Relaxed crystal structures

HfB4 (P4/mbm), relaxed in PBEsol:
{"group": "P4/mbm", "cell": {"a": 6.848, "c": 3.876}, "sites": [["Hf", "4g", 0.1735, 0.6735, 0], ["B", "4e", 0, 0, 0.2004], ["B", "4h", 0.4144, 0.9144, 0.5], ["B", "8j", 0.0373, 0.18, 0.5]]}

LuB3C (P4/mbm), relaxed in r2SCAN:
{"group": "P4/mbm", "cell": {"a": 6.662, "c": 4.138}, "sites": [["Lu", "4g", 0.1754, 0.6754, 0], ["B", "4e", 0, 0, 0.1962], ["C", "4h", 0.4186, 0.9186, 0.5], ["B", "8j", 0.0345, 0.186, 0.5]]}

ThBeB3 (P4/mbm), relaxed in PBEsol:
{"group": "P4/mbm", "cell": {"a": 7.64, "c": 4.023}, "sites": [["Th", "4g", 0.1946, 0.6946, 0], ["B", "4e", 0, 0, 0.2031], ["Be", "4h", 0.4017, 0.9017, 0.5], ["B", "8j", 0.0391, 0.1641, 0.5]]}
